Relaxed structures: amorphous SiO2/HfO2 with an oxide layer of 50% Li and 50% Zr

Each slab has the added oxide between SiO2 below and HfO2 above. Learned potentials melted, quenched and relaxed it. DFT then relaxed only its middle, for up to 12 steps.

A slab (Hf24Li4O106Si24Zr4), relaxed in r2SCAN:
162
Lattice="10.5 0 0 0 10.5 0 0 0 28" pbc="T T F"
O 6.786 10.088 5.069
O 1.712 0.873 5.197
O 9.535 0.22 5.274
O 4.285 0.281 5.262
O 4.627 8.132 5.328
O 7.779 2.079 5.628
O 3.583 2.873 5.62
O 4.343 5.45 5.575
O 2.183 6.984 5.643
Si 5.308 9.598 5.679
Si 8.001 0.454 5.806
Si 3.167 1.306 5.829
Si 0.483 0.132 6.008
Si 3.774 6.914 6.04
O 9.868 6.897 5.953
O 8.024 4.979 6.219
O 0.832 9.074 6.282
Si 4.42 4.039 6.403
Si 0.841 7.464 6.431
Si 7.532 3.424 6.552
O 5.934 3.531 6.61
Si 8.569 6.41 6.842
O 7.524 7.674 7.084
O 5.565 9.463 7.276
O 7.997 10.326 7.336
O 3.092 1.121 7.435
O 0.487 0.898 7.455
O 3.866 6.94 7.684
Si 7.041 9.083 7.838
O 8.294 2.97 7.903
O 3.903 4.361 7.917
O 1.005 6.893 7.955
Si 1.804 0.98 8.4
O 9.058 6.115 8.352
O 1.587 2.604 8.637
Si 3.947 5.738 8.791
Si 10.498 6.268 9.103
O 5.558 5.476 9.246
O 0.747 4.892 9.433
O 7.107 9.145 9.443
Si 8.268 2.662 9.489
Si 0.809 3.362 9.78
O 1.975 0.346 9.851
O 7.926 1.157 9.994
O 9.772 2.841 10.058
O 4.848 2.949 10.123
O 3.278 5.919 10.245
O 7.339 3.757 10.252
Si 5.799 4.266 10.278
O 5.479 0.482 10.484
O 10.238 6.927 10.547
Si 6.984 10.402 10.487
O 1.555 2.844 11.116
Si 1.983 1.25 11.247
Si 4.901 1.779 11.261
O 5.166 7.327 11.519
Si 4.112 6.115 11.711
O 3.465 1.308 11.841
Li 9.945 2.024 11.769
O 5.316 4.833 11.751
O 7.284 9.862 11.969
Si 9.847 6.728 12.136
O 0.834 0.669 12.163
O 8.325 7.2 12.362
O 5.771 2.262 12.543
O 10.026 5.211 12.725
Zr 6.523 8.091 12.725
O 0.508 7.57 12.915
O 3.225 5.965 12.976
O 4.832 9.344 13.264
Li 5.839 0.504 13.471
O 10.058 2.723 13.5
Zr 6.105 4.025 13.724
O 9.925 9.716 13.887
O 8.005 4.174 14.049
Si 9.632 4.226 13.978
O 5.858 6.074 14.119
Si 0.655 8.638 14.087
O 2.112 9.461 14.069
Zr 0.488 1.07 14.177
Si 3.775 9.471 14.482
Li 2.993 6.36 14.724
O 7.011 8.397 14.783
O 7.002 0.883 14.934
O 4.296 0.333 15.235
Zr 8.271 10.006 15.305
O 1.825 1.442 15.424
O 5.436 3.378 15.424
O 10.336 4.562 15.414
O 3.971 8.121 15.395
O 0.39 8.078 15.572
Hf 5.673 7.081 15.747
O 9.882 0.734 15.903
Hf 5.577 1.326 16.418
O 4.366 5.776 16.718
O 6.933 6.156 17.112
O 7.535 9.775 17.136
Hf 0.987 1.138 17.228
O 7.135 2.783 17.243
O 1.968 3.094 17.229
O 2.158 9.786 17.191
Hf 0.564 4.513 17.308
O 1.633 6.32 17.296
Hf 5.705 4.344 17.477
Hf 0.788 8.253 17.52
O 4.607 2.61 17.68
O 4.981 0.09 17.954
O 10.162 2.548 17.953
O 9.492 7.748 18.246
Li 5.977 9.022 18.194
O 10.399 10.105 18.248
O 9.456 4.905 18.415
O 4.425 7.988 18.469
Hf 3.272 6.35 18.614
Hf 8.392 2.916 18.737
Hf 8.121 6.371 18.742
Hf 3.393 9.745 18.745
Hf 8.565 9.738 18.836
Hf 3.105 3.051 18.858
O 4.416 4.712 19.028
O 2.238 1.138 19.149
O 7.071 4.548 19.241
O 7.706 1.059 19.294
O 1.843 4.653 19.272
O 1.971 8.071 19.255
O 7.217 8.168 19.331
O 3.186 2.856 20.924
O 8.437 2.852 20.921
O 3.187 6.355 20.923
O 8.436 6.351 20.921
O 3.186 9.853 20.923
O 8.436 9.851 20.921
O 0.658 2.852 21.12
O 5.909 2.852 21.118
O 0.658 6.354 21.118
O 5.907 6.352 21.116
O 0.658 9.854 21.119
O 5.907 9.852 21.117
Hf 1.77 1.103 21.407
Hf 7.021 1.102 21.403
Hf 1.771 4.605 21.407
Hf 7.022 4.602 21.403
Hf 1.772 8.104 21.406
Hf 7.021 8.103 21.404
Hf 4.436 2.852 22.509
Hf 9.684 2.852 22.507
Hf 4.434 6.351 22.507
Hf 9.683 6.351 22.507
Hf 4.435 9.851 22.508
Hf 9.685 9.851 22.508
O 0.329 1.101 22.931
O 3.137 1.105 22.881
O 5.579 1.102 22.93
O 8.386 1.105 22.879
O 0.328 4.602 22.929
O 3.137 4.609 22.883
O 5.579 4.601 22.929
O 8.387 4.604 22.88
O 0.329 8.102 22.931
O 3.138 8.105 22.882
O 5.58 8.101 22.927
O 8.387 8.103 22.879

A slab (Hf24Li4O106Si24Zr4), relaxed in r2SCAN:
162
Lattice="10.5 0 0 0 10.5 0 0 0 28" pbc="T T F"
O 10.209 9.089 5.169
O 5.078 9.391 5.234
O 7.659 10.104 5.159
O 9.969 1.146 5.256
O 5.818 1.536 5.274
O 4.571 6.675 5.35
O 2.568 8.235 5.369
O 1.618 2.688 5.519
Si 6.171 0 5.735
O 4.926 4.071 5.721
Si 9.177 10.267 5.689
O 2.42 5.132 5.76
Si 4.148 8.184 5.823
O 7.561 3.459 5.908
Si 1.2 8.951 5.883
O 1.77 10.483 5.895
Si 0.911 1.338 6.025
Si 6.017 2.934 6.113
Si 4.015 5.354 6.138
Si 1.333 4.062 6.354
O 10.188 4.301 6.361
Si 8.727 3.839 6.998
O 0.701 8.116 7.187
O 9.097 10.41 7.329
O 6.209 0.022 7.365
O 4.386 8.223 7.446
O 0.667 1.459 7.625
O 5.759 2.565 7.684
O 4.184 5.686 7.747
O 1.819 3.884 7.875
O 8.077 5.046 7.859
O 8.884 2.545 7.971
Si 9.695 1.157 8.215
Si 5.887 1.155 8.475
Si 4.749 7.035 8.506
O 6.361 6.863 8.716
Si 0.97 7.788 8.722
O 1.353 6.223 8.89
O 4.419 0.778 9.022
Si 7.412 5.756 9.155
O 2.265 8.601 9.191
Si 1.462 4.656 9.254
O 6.952 1.127 9.698
O 10.261 8.251 9.689
O 9.878 0.91 9.797
O 1.896 0.549 9.896
O 0.025 4.314 9.973
O 4.283 7.279 10.013
O 8.374 6.592 10.112
O 6.728 4.652 10.152
Si 3.454 0.597 10.282
O 2.559 4.248 10.388
Si 3.126 8.295 10.516
Si 0.629 0.884 10.852
Si 9.384 7.58 10.881
O 3.751 9.687 11.03
O 3.65 1.901 11.225
Si 7.015 1.169 11.32
O 1.085 2.32 11.504
Si 2.533 3.068 11.542
Si 10.16 4.736 11.511
Si 7.111 4.129 11.624
O 10.289 6.396 11.598
O 2.382 7.524 11.672
O 6.417 2.652 11.778
O 8.701 4.152 11.853
O 6 0.097 11.97
O 8.41 1.032 12.046
O 8.805 8.566 11.985
O 0.404 10.42 12.119
O 0.713 4.483 12.699
O 3.2 3.68 12.885
O 6.403 4.786 12.929
Hf 1.629 6.314 13.008
Li 4.485 7.453 13.2
Zr 9.274 10.167 13.261
Si 5.732 0.001 13.574
Zr 4.974 3.28 13.661
O 3.274 6.315 13.987
O 0.677 7.602 14.006
O 4.902 9.178 13.985
O 5.055 1.363 14.086
O 7.173 10.14 14.333
O 5.639 6.616 14.588
O 9.607 1.285 14.781
Hf 7.279 5.317 14.907
O 7.982 7.282 14.893
O 9.43 5.27 15.022
O 7.74 3.366 15.089
O 9.554 9.334 15.185
O 4.897 4.264 15.304
Hf 6.281 8.333 15.298
Hf 9.921 7.279 15.446
Hf 9.677 3.215 15.544
Li 0.552 10.455 15.67
Hf 3.952 6.048 15.836
O 1.952 5.891 16.225
Zr 8.381 0.289 16.473
O 1.22 1.502 16.664
O 6.624 1.259 16.773
O 4.915 7.72 16.788
O 1.667 9.189 16.77
Li 7.264 3.081 16.935
O 6.925 5.374 16.88
O 7.243 8.969 16.964
O 8.993 2.222 17.212
O 0.165 3.992 17.212
Hf 2.746 0.334 17.38
O 9.824 7.429 17.436
O 3.896 1.967 17.492
Li 8.059 6.863 17.712
O 3.861 5.214 17.85
O 9.744 10.36 17.918
Hf 1.684 5.165 18.044
Hf 0.264 2.024 18.303
O 4.369 10.069 18.288
Zr 5.534 1.477 18.41
Hf 0.523 8.742 18.355
Hf 5.722 5.168 18.489
Hf 5.839 8.767 18.463
O 6.481 3.374 18.826
O 1.577 6.988 18.943
O 1.609 0.138 18.974
O 1.7 3.33 19.013
O 6.661 6.926 18.992
O 6.835 10.409 19.045
O 0.319 1.691 20.602
O 5.569 1.694 20.607
O 0.324 5.194 20.605
O 5.572 5.192 20.606
O 0.321 8.696 20.605
O 5.572 8.695 20.607
O 2.847 1.694 20.805
O 8.098 1.692 20.802
O 2.851 5.192 20.803
O 8.1 5.193 20.8
O 2.85 8.693 20.803
O 8.099 8.693 20.809
Hf 1.737 3.443 21.089
Hf 6.986 3.443 21.089
Hf 1.738 6.943 21.089
Hf 6.988 6.942 21.091
Hf 1.736 10.442 21.088
Hf 6.987 10.443 21.092
Hf 4.322 1.692 22.194
Hf 9.573 1.691 22.19
Hf 4.324 5.191 22.193
Hf 9.573 5.191 22.19
Hf 4.324 8.693 22.192
Hf 9.576 8.692 22.193
O 0.369 3.442 22.56
O 3.177 3.443 22.618
O 5.619 3.442 22.563
O 8.428 3.443 22.613
O 0.371 6.944 22.561
O 3.18 6.943 22.615
O 5.621 6.941 22.563
O 8.43 6.94 22.617
O 0.372 10.444 22.562
O 3.179 10.443 22.615
O 5.62 10.444 22.564
O 8.43 10.445 22.618

A slab (Hf24Li4O106Si24Zr4), relaxed in r2SCAN:
162
Lattice="10.5 0 0 0 10.5 0 0 0 29" pbc="T T F"
O 7.376 3.233 5.302
O 6.539 0.26 5.71
Si 7.037 1.801 6.087
O 9.09 5.178 6.202
Si 7.638 4.477 6.343
O 6.461 5.6 6.256
O 8.537 1.467 6.615
O 4.227 7.091 6.716
O 10.352 9.984 6.671
O 5.668 2.308 6.827
O 6.605 8.215 6.774
O 0.634 2.072 6.895
O 10.481 7.232 6.93
Si 6.073 9.755 6.926
Si 5.798 6.813 7.085
O 4.453 9.65 7.063
Si 9.944 0.983 7.201
O 2.06 8.692 7.197
O 3.15 3.108 7.292
O 0.946 4.693 7.304
Si 10.15 5.696 7.327
Si 0.469 8.68 7.447
Si 3.575 8.362 7.533
Si 1.544 3.213 7.633
O 7.687 3.846 7.841
Si 4.573 2.698 7.953
O 6.627 10.364 8.342
O 5.784 6.479 8.692
O 9.738 0.863 8.802
O 9.519 5.755 8.821
O 4.537 1.378 8.909
O 5.279 3.87 8.867
O 0.088 8.867 9.029
O 3.736 7.984 9.122
O 1.504 2.949 9.221
Si 6.876 3.673 9.225
Si 5.978 0.838 9.474
O 6.962 2.124 9.66
Si 5.023 7.251 9.89
Si 9.898 10.164 9.882
Li 3.057 4.386 10.035
O 7.623 4.626 10.291
Si 9.247 4.974 10.263
O 9.962 3.501 10.544
Si 0.646 2.36 10.564
O 6.199 8.128 10.583
O 8.516 9.648 10.587
O 0.263 0.745 10.815
O 4.508 6.078 10.847
O 5.993 0.123 10.889
Si 7.003 9.389 11.237
O 2.135 5.123 11.366
O 9.641 6.04 11.388
O 1.656 2.488 11.848
Si 3.358 5.864 12.056
O 2.275 10.363 12.534
O 3.027 7.341 12.579
Li 1.23 4.319 12.812
O 7.032 9.304 12.83
Si 2.035 1.363 13.022
O 4.158 4.788 13.014
Li 5.954 5.475 13.034
Si 9.556 6.21 13.021
O 8.39 7.273 13.331
O 9.01 4.758 13.498
O 0.478 6.561 13.689
Zr 2.149 8.713 13.731
O 5.71 7.144 13.821
O 3.345 1.85 13.856
Si 7.065 8.031 13.852
O 0.112 9.303 13.961
O 0.738 1.439 14.056
O 6.64 3.88 14.105
Zr 4.719 3.313 14.405
O 4.071 9.445 14.502
O 1.175 4.181 14.705
Si 8.06 4.358 14.795
Si 0.38 0.036 14.943
O 2.791 7.251 15.364
O 7.051 8.417 15.432
O 1.853 10.033 15.485
O 8.902 3.289 15.64
Zr 1.208 5.987 15.634
Hf 4.725 7.896 15.6
O 4.173 4.61 15.746
O 7.788 5.692 15.656
Hf 3.684 0.483 15.916
O 5.12 1.924 15.866
O 9.924 0.723 16.023
Zr 0.357 2.881 15.993
O 10.284 7.12 16.406
O 2.129 1.855 16.483
Hf 8.366 7.329 16.692
O 4.479 9.34 17.031
O 7.295 0.766 17.066
O 0.888 4.66 17.227
Si 4.875 4.897 17.161
O 5.022 6.545 17.248
O 6.186 4.005 17.525
O 8.36 9.095 17.788
Hf 6.063 1.821 17.948
Hf 9.068 0.694 18.008
O 3.927 1.019 18.025
O 10.482 2.336 18.11
O 0.567 10.176 18.156
Hf 1.834 1.331 18.426
O 3.845 4.682 18.366
O 7.787 6.564 18.427
O 7.705 2.572 18.919
O 2.829 8.08 19.08
Hf 4.331 9.703 19.163
Hf 0.842 4.344 19.259
Hf 7.573 4.557 19.254
Hf 4.171 6.524 19.316
O 5.602 8.132 19.473
Hf 0.927 8.831 19.528
O 2.089 2.842 19.617
Hf 7.916 8.443 19.586
O 5.828 0.465 19.689
Li 3.753 3.506 19.846
O 9.468 4.943 19.777
O 9.774 7.803 19.767
O 5.862 5.425 19.935
O 2.239 5.67 19.908
O 2.43 10.477 19.892
O 9.117 10.477 19.874
O 0.64 4.168 21.5
O 4.134 4.168 21.499
O 7.637 4.173 21.494
O 0.634 9.419 21.497
O 4.143 9.42 21.495
O 7.633 9.421 21.497
O 0.636 1.444 21.697
O 4.139 1.444 21.69
O 7.637 1.449 21.681
O 0.639 6.693 21.692
O 4.137 6.696 21.688
O 7.636 6.696 21.689
Hf 2.386 0.331 21.98
Hf 5.889 0.328 21.979
Hf 9.384 0.331 21.98
Hf 2.388 5.579 21.984
Hf 5.886 5.58 21.979
Hf 9.386 5.582 21.98
Hf 0.637 2.917 23.084
Hf 4.139 2.913 23.081
Hf 7.637 2.915 23.076
Hf 0.637 8.165 23.08
Hf 4.138 8.165 23.079
Hf 7.636 8.165 23.081
O 5.885 4.206 23.45
O 2.387 9.458 23.448
O 2.389 1.766 23.507
O 5.891 1.764 23.504
O 9.382 1.767 23.507
O 2.386 4.207 23.458
O 9.385 4.209 23.451
O 2.389 7.017 23.508
O 5.885 7.015 23.506
O 9.387 7.017 23.506
O 5.886 9.457 23.455
O 9.382 9.458 23.452

A slab (Hf24Li4O106Si24Zr4), relaxed in r2SCAN:
162
Lattice="10.5 0 0 0 10.5 0 0 0 28" pbc="T T F"
O 6.931 1.698 5.027
O 6.355 4.455 5.257
O 7.755 9.486 5.251
O 8.863 3.273 5.376
O 6.727 7.056 5.526
O 9.401 7.14 5.614
Si 7.271 3.165 5.671
Si 6.895 0.259 5.829
O 5.298 10.439 5.831
O 0.881 2.665 5.864
O 4.234 6.1 5.941
Si 8.002 7.991 5.913
Si 5.842 5.8 6.072
O 1.516 6.285 6.08
O 3.029 1.208 6.449
Si 10.006 3.238 6.513
O 3.01 3.944 6.471
Si 10.464 6.344 6.62
Si 2.876 5.554 6.665
Si 2.219 2.569 6.783
Si 4.367 0.51 7.034
O 10.113 4.796 6.959
O 7.133 3.147 7.284
O 7.339 0.576 7.387
O 8.03 8.326 7.498
O 6.109 5.636 7.659
O 9.803 2.257 7.832
O 5.075 1.674 7.937
O 10.271 7.116 8.044
O 4.183 9.731 7.997
Si 6.678 1.872 8.154
O 2.779 5.827 8.265
O 1.797 2.549 8.363
Si 8.895 7.682 8.703
O 5.346 7.553 8.984
Si 6.366 6.297 9.105
Si 0.374 2.356 9.159
O 7.95 6.506 9.248
Si 4.883 9.07 9.246
O 6.903 2.053 9.695
Si 2.969 5.577 9.839
O 6.27 9.714 9.814
O 4.036 4.328 9.915
O 9.271 8.561 9.985
O 9.954 3.321 10.094
O 1.029 1.436 10.408
O 3.739 9.326 10.383
O 6.125 5.524 10.518
O 3.5 6.866 10.693
O 1.802 5.091 10.867
Si 5.066 4.5 11.161
Si 6.684 1.942 11.284
Si 6.393 9.607 11.44
Si 9.321 3.098 11.586
Si 3.816 8.197 11.561
Si 9.111 8.463 11.612
O 5.773 3.181 11.735
O 8.203 1.947 11.751
O 5.915 0.623 11.88
Si 1.388 1.862 11.958
O 8.647 4.479 11.97
O 5.415 8.432 12.007
O 7.872 9.448 11.967
O 8.696 7.019 12.199
O 10.448 9.059 12.225
O 2.481 3.057 12.289
Si 2.476 4.7 12.342
O 4.133 5 12.417
O 10.484 2.477 12.552
Li 4.005 0.101 12.794
O 2.958 8.598 12.82
O 2.103 0.741 12.871
Si 8.423 5.662 13.054
O 1.805 5.398 13.565
Zr 1.195 9.323 13.701
O 7.05 5.525 13.918
O 9.489 5.436 14.237
Li 5.197 4.912 14.312
O 4.594 0.725 14.413
O 7.936 1.975 14.545
Hf 2.878 2.074 14.765
O 0.731 7.791 14.789
O 0.39 0.172 14.908
O 1.089 2.901 15.012
Zr 6.491 0.802 15.239
Hf 9.839 1.913 15.221
O 4.038 3.585 15.173
Zr 0.8 5.918 15.275
O 7.857 9.825 15.32
Zr 7.96 5.322 15.923
Li 3.991 10.115 16.115
O 9.203 3.722 16.277
O 2.598 8.958 16.438
Li 0.597 9.184 16.392
O 9.634 6.43 16.526
O 3.096 1.36 16.554
O 6.117 4.715 16.673
O 6.849 7.074 16.669
O 2.119 6.041 16.774
O 6.005 1.953 16.902
O 5.82 9.923 16.861
Hf 7.603 8.903 17.034
O 9.633 1.407 17.126
Hf 4.584 3.458 17.165
O 9.61 8.878 17.656
O 2.539 3.485 17.835
Hf 9.419 3.409 18.264
O 8.125 5.145 18.261
Hf 2.747 8.72 18.294
Hf 6.127 6.141 18.395
Hf 5.839 0.688 18.515
Hf 2.481 1.457 18.482
O 4.434 4.997 18.532
Hf 9.645 6.757 18.492
O 1.249 10.249 18.511
O 0.285 4.941 18.648
Hf 2.309 5.325 18.579
O 3.939 10.336 18.649
O 7.685 10.274 18.612
Hf 9.734 0.213 18.683
O 4.36 7.538 18.918
O 4.447 2.26 18.982
O 1.076 7.459 18.993
O 7.746 7.536 19.019
O 0.573 2.2 19.055
O 7.952 2.368 19.074
O 2.579 1.01 20.646
O 6.082 1.011 20.645
O 9.578 1.005 20.643
O 2.574 6.259 20.643
O 6.08 6.261 20.641
O 9.583 6.254 20.641
O 2.58 3.536 20.834
O 6.079 3.537 20.832
O 9.579 3.53 20.837
O 2.58 8.786 20.835
O 6.079 8.787 20.832
O 9.581 8.782 20.834
Hf 0.83 2.417 21.126
Hf 4.329 2.42 21.127
Hf 7.828 2.417 21.128
Hf 0.829 7.665 21.127
Hf 4.328 7.671 21.124
Hf 7.829 7.669 21.122
Hf 2.579 5.003 22.225
Hf 6.08 5.004 22.223
Hf 9.58 5.002 22.226
Hf 2.58 10.252 22.227
Hf 6.08 10.254 22.226
Hf 9.579 10.251 22.226
O 0.827 1.042 22.598
O 4.33 1.045 22.597
O 7.83 1.044 22.602
O 0.827 6.293 22.602
O 4.328 6.295 22.593
O 7.829 6.296 22.594
O 7.828 9.103 22.649
O 0.831 3.852 22.652
O 4.33 3.854 22.652
O 7.826 3.855 22.652
O 0.83 9.102 22.654
O 4.331 9.103 22.653

A slab (Hf24Li4O106Si24Zr4), relaxed in r2SCAN:
162
Lattice="10.5 0 0 0 10.5 0 0 0 28" pbc="T T F"
O 0.493 5.216 5.079
O 2.573 7.153 5.267
O 10.473 7.84 5.522
O 10.097 2.412 5.682
Si 1.056 6.641 5.704
O 5.292 7.533 5.786
O 3.752 9.564 5.819
O 7.954 8.522 5.932
Si 0.107 3.94 6.071
O 7.368 5.939 6.147
Si 3.743 7.962 6.119
O 5.491 1.182 6.285
Si 6.806 7.455 6.402
O 10.063 10.273 6.409
Si 9.496 8.738 6.474
O 2.925 1.389 6.558
Si 4.159 0.345 6.711
O 8.011 1.134 6.819
Si 9.605 1.288 6.791
O 1.523 3.655 6.775
O 6.892 3.44 6.939
O 9.396 4.462 7.009
Si 6.64 1.864 7.216
Si 7.82 4.749 7.172
O 1.114 6.364 7.296
Si 2.595 2.684 7.448
O 3.295 7.754 7.683
O 3.906 3.559 7.768
O 6.683 7.696 8.014
O 9.544 8.254 8.035
O 5.128 5.672 8.236
O 4.412 10.347 8.247
O 10.08 1.79 8.285
Si 2.109 6.927 8.428
O 7.615 5.301 8.69
O 6.284 1.548 8.782
O 2.072 2.208 8.885
Si 4.027 4.717 8.889
Si 6.416 6.373 8.898
O 2.68 5.59 9.113
O 0.742 10.251 9.15
Si 0.747 1.361 9.306
Si 0.032 8.792 9.281
O 1.298 7.815 9.441
Si 5.267 0.458 9.485
O 6.203 9.87 10.213
O 4.499 4.317 10.37
O 6.295 6.279 10.506
Li 8.458 5.284 10.648
O 4.265 0.978 10.691
O 9.772 8.671 10.686
O 0.451 1.82 10.804
O 8.986 3.602 11.256
Li 4.201 2.797 11.623
Si 5.446 5.268 11.589
Si 10.385 2.967 11.796
Si 6.66 9.919 11.784
O 7.769 0.577 12.012
O 6.07 3.72 11.965
O 8.921 6.657 12.047
Si 10.127 7.803 12.048
O 3.192 9.243 11.979
O 1.086 7.152 12.102
O 7.046 8.411 12.102
Si 3.91 0.173 12.189
O 1.005 4.075 12.194
O 4.16 6.124 12.162
Zr 7.643 2.595 12.546
O 5.424 10.362 12.737
Li 9.47 0.146 12.835
O 6.524 5.835 12.942
Si 7.549 7.093 12.884
Zr 2.875 7.457 12.946
O 3.268 1.317 13.097
O 9.845 2.153 13.091
O 9.944 8.817 13.272
Si 1.061 4.523 13.775
O 10.05 5.027 14.148
O 2.128 5.657 14.211
O 7.581 3.138 14.34
O 4.813 3.066 14.448
O 7.827 7.528 14.38
O 1.427 3.157 14.595
O 9.203 0.307 14.723
O 2.95 8.455 14.708
Zr 6.081 4.431 14.982
Hf 10.424 1.724 15.194
Zr 3.264 2.055 15.192
Hf 9.199 8.89 15.215
O 4.698 6.008 15.293
O 1.584 0.655 15.383
Li 6.228 7.75 15.524
Si 9.608 5.526 15.642
O 8.004 5.328 15.877
O 10.017 7.071 15.953
Hf 3.004 5.633 16.177
O 7.489 9.202 16.198
Hf 2.35 9.383 16.326
O 3.872 0.59 16.518
O 3.225 3.658 16.597
O 0.052 4.676 16.648
O 0.203 9.414 16.742
O 1.96 7.305 16.939
O 5.91 4.162 16.998
O 10 1.946 17.079
O 6.01 7.291 17.394
Hf 7.287 5.485 17.842
Hf 0.243 7.352 18.097
Hf 7.439 8.774 18.058
O 3.473 9.107 18.096
O 3.607 5.685 18.166
O 8.636 7.149 18.189
Hf 10.253 0.337 18.523
Hf 4.496 3.726 18.541
Hf 10.307 3.771 18.501
O 8.44 4.11 18.506
O 8.431 10.367 18.548
Hf 4.404 0.609 18.643
Hf 4.5 7.425 18.696
O 3.268 2.142 18.799
O 5.766 2.061 18.96
O 0.644 5.613 19.056
O 0.678 9.058 19.124
O 0.594 2.055 19.223
O 5.857 5.532 19.236
O 5.803 9.197 19.153
O 4.67 0.359 20.778
O 9.921 0.356 20.774
O 4.671 3.862 20.781
O 9.922 3.857 20.77
O 4.67 7.358 20.781
O 9.919 7.356 20.771
O 1.95 0.355 20.978
O 7.2 0.355 20.965
O 1.952 3.854 20.975
O 7.201 3.855 20.966
O 1.951 7.357 20.976
O 7.197 7.353 20.973
Hf 0.838 2.105 21.26
Hf 6.086 2.104 21.256
Hf 0.838 5.605 21.256
Hf 6.083 5.603 21.264
Hf 0.837 9.104 21.259
Hf 6.085 9.105 21.258
Hf 3.425 0.355 22.366
Hf 8.671 0.353 22.357
Hf 3.423 3.855 22.367
Hf 8.674 3.852 22.355
Hf 3.423 7.355 22.368
Hf 8.674 7.351 22.357
O 4.721 2.108 22.733
O 9.969 2.107 22.731
O 4.72 5.606 22.742
O 9.969 5.602 22.728
O 4.722 9.107 22.737
O 9.97 9.101 22.731
O 2.278 2.105 22.792
O 7.527 2.103 22.779
O 2.277 5.606 22.787
O 7.528 5.601 22.785
O 2.279 9.106 22.791
O 7.529 9.106 22.78

A slab (Hf24Li4O106Si24Zr4), relaxed in r2SCAN:
162
Lattice="10.5 0 0 0 10.5 0 0 0 28" pbc="T T F"
O 1.396 0.926 5.087
O 4.021 1.155 5.128
O 2.792 8.955 5.133
O 6.609 2.054 5.282
O 0.823 3.657 5.392
Si 2.76 0.124 5.547
O 9.337 1.757 5.534
O 4.261 6.503 5.584
O 4.731 3.863 5.657
Si 0.438 2.083 5.777
Si 5.057 2.26 5.815
O 1.676 6.366 5.981
Si 2.963 7.455 5.964
O 9.622 5.495 6.193
Si 7.914 2.068 6.287
Si 0.707 5.04 6.33
Si 5.08 5.308 6.382
O 6.716 5.609 6.394
O 8.079 3.522 6.991
Si 8.201 5.135 6.963
O 2.84 0.066 7.166
O 0.707 1.94 7.359
O 5.08 1.998 7.427
O 3.342 8.028 7.441
O 7.493 1.018 7.478
O 5.368 9.921 7.741
O 1.086 4.467 7.843
O 4.499 5.243 7.911
Si 3.788 9.513 7.934
Si 6.01 0.874 8.157
O 8.447 5.785 8.42
Si 0.792 3.009 8.562
O 9.829 2.74 9.236
Si 4.212 5.731 9.415
O 3.319 9.564 9.489
O 2.645 5.438 9.563
O 6.054 0.883 9.769
O 1.749 2.941 9.899
O 4.388 7.272 9.901
Si 8.812 5.738 9.992
O 10.437 5.68 10.053
O 5.232 4.906 10.34
Si 1.461 5.981 10.521
Si 3.258 8.296 10.503
O 7.886 4.51 10.552
O 1.787 7.564 10.631
Si 9.729 2.073 10.708
O 10.49 0.652 10.945
O 8.421 7.041 10.891
O 8.206 1.785 10.984
Si 6.697 1.389 11.173
Si 6.423 4.342 11.25
O 5.916 2.78 11.507
Si 1.483 3.383 11.503
O 10.378 3.131 11.75
O 1.671 5.004 11.809
O 3.671 8.787 11.959
O 9.255 9.183 12.184
O 6.604 0.361 12.411
Li 4.033 1.94 12.446
Si 8.808 7.636 12.355
Si 10.4 10.328 12.352
Li 5.231 9.629 12.487
O 2.364 2.63 12.552
O 1.321 9.662 12.64
O 6.512 4.989 12.705
O 9.972 6.806 13.127
O 3.855 0.181 13.333
O 7.474 7.584 13.322
Si 2.76 9.377 13.357
O 9.881 0.841 13.551
Li 2.783 3.807 13.992
O 2.806 7.784 13.962
O 4.44 2.763 14.222
O 7.247 2.54 14.285
Zr 7.428 0.655 14.388
Zr 5.895 4.128 14.358
O 4.464 5.632 14.522
Hf 0.009 6.251 14.945
Si 3.267 6.591 14.954
Si 7.589 7.655 14.952
O 2.328 10.003 14.967
Zr 10.369 2.13 15.142
O 9.805 4.05 15.076
O 1.964 5.537 15.097
O 8.363 9.103 15.143
Hf 3.78 1.09 15.195
O 5.685 0.182 15.331
O 1.863 2.525 15.586
O 8.533 6.464 15.595
O 6.196 7.811 15.722
O 8.831 1.052 15.942
O 0.391 8.013 15.929
O 6.69 4.578 16.237
O 3.42 7.435 16.397
Hf 1.931 9.032 16.752
O 4.42 2.215 16.888
Hf 9.18 9.594 16.938
O 0.508 0.058 17.01
Zr 8.73 4.373 17.027
O 0.198 5.465 16.99
Hf 5.454 9.143 17.034
Hf 1.774 4.039 17.129
O 3.665 10.252 17.054
O 3.665 4.813 17.215
O 10.32 2.875 17.353
O 7.23 9.964 17.445
Hf 5.475 3.8 17.707
O 7.533 2.92 17.867
O 9.374 8.136 18.267
O 1.896 7.764 18.422
O 5.147 7.785 18.415
O 2.133 2.543 18.466
Hf 3.635 6.475 18.475
Hf 3.762 1.214 18.608
Hf 0.448 1.327 18.626
Hf 0.133 6.673 18.639
Hf 7.09 1.151 18.666
O 9.052 0.438 18.918
O 8.975 5.263 18.864
O 1.844 5.23 19.002
Li 6.726 6.788 18.961
O 5.39 10.432 19.01
O 1.992 0.063 19.099
O 5.373 5.271 19.059
O 5.405 2.429 19.161
O 0.183 1.177 20.702
O 3.693 1.177 20.704
O 7.183 1.178 20.705
O 0.187 6.428 20.702
O 3.691 6.426 20.703
O 7.185 6.428 20.703
O 0.187 3.897 20.891
O 3.689 3.896 20.893
O 7.191 3.898 20.895
O 0.183 9.148 20.905
O 3.687 9.148 20.902
O 7.181 9.147 20.904
Hf 1.939 5.011 21.18
Hf 5.44 5.014 21.18
Hf 8.939 5.012 21.181
Hf 1.935 10.259 21.186
Hf 5.435 10.264 21.191
Hf 8.932 10.261 21.188
Hf 0.185 2.425 22.285
Hf 3.687 2.425 22.287
Hf 7.187 2.426 22.289
Hf 0.184 7.671 22.291
Hf 3.685 7.672 22.291
Hf 7.182 7.672 22.292
O 1.935 1.125 22.658
O 5.436 1.129 22.668
O 8.932 1.126 22.661
O 1.936 3.567 22.705
O 5.438 3.572 22.706
O 8.94 3.57 22.711
O 1.935 6.372 22.658
O 5.436 6.374 22.662
O 8.936 6.374 22.66
O 1.935 8.815 22.714
O 5.432 8.819 22.72
O 8.931 8.816 22.716
